MoSnSe4 (Imm2)

MoSnSe4 was modelled from ZrSnSe4 (Imm2; itself a constructed crystal) by replacing Zr by Mo.

Structure relaxed by r2SCAN+rVV10 in the program VASP. Relaxed separately: rev-vdW-DF2 (VASP).

Computing times, on virtual CPUs of a shared Intel Xeon server
Method | k-points | One run
r2SCAN+rVV10 (VASP) | 9×9×9 | not given
rev-vdW-DF2 (VASP) | 9×9×9 | not given
MS0 (VASP) | 9×9×9 | not given
HSE06 (VASP) | 5×5×5 | not given
PBEsol+DMFT (w2dynamics) | 10×10×10 | 16 min on 8 CPUs
One run is the wall time to compute the 6-atom cell from scratch, at fixed geometry with those k-points, plus any analysis of its bands, orbitals and charges, which differs between methods. DMFT's k-points and times are for primitive cells, which can have fewer atoms, and one run covers its bands and all the iterations of its loop.

A machine-learned potential finds that this structure, once disturbed, distorts and gains at least 19 meV per atom. r2SCAN+rVV10 tends to overstate a metal's moments. The density of states is a broadened average over interpolated bands, and can be 20% or more from the value at the Fermi level itself. Bulk MoSnSe4 was computed with parallel spins. At its relaxed geometry under rev-vdW-DF2, one antiparallel start ends within 15 meV per magnetic atom, so the true order is left open. That test may not hold for r2SCAN+rVV10, which finds much larger moments.

The crystal is orthorhombic (Imm2). Its primitive cell in POSCAR format:
MoSnSe4
1.0
-3.6708 0 0
0 5.383 0
1.8354 -2.6915 -7.4539
Se Mo Sn
4 1 1
Direct
0.6173 0.1173 0.2347
0.0565 0.5565 0.113
0.3937 0.6623 0.7874
0.3937 0.1251 0.7874
0.9925 0.9925 0.9851
0.6905 0.6905 0.381

Property | Method and value
Formation energy (eV/atom) | r2SCAN+rVV10 gives −0.269, rev-vdW-DF2 gives −0.222
Spin moment per atom (μB) | r2SCAN+rVV10 gives 0.25, rev-vdW-DF2 gives 0.18
Volume per atom (Å³) | r2SCAN+rVV10 gives 24.55, rev-vdW-DF2 gives 23.92
Density of states at E_F (states/eV per atom) | r2SCAN+rVV10 gives 0.27, rev-vdW-DF2 gives 0.45

It has no band gap in r2SCAN+rVV10, and the states at the Fermi level are mainly Mo d and Se p. Dynamical mean-field theory (PBEsol+DMFT in w2dynamics; U = 3.2 eV and J = 0.53 eV on Mo d; a static U of 3 eV on Se p) describes the paramagnet at 600 K. Such results depend on U and J, and some true Mott insulators stay metals. The paramagnet is a bad metal, in which d electrons of Mo scatter too strongly to form quasiparticles, so it has no mass enhancement. It has unscreened d moments of up to 1.1 μB.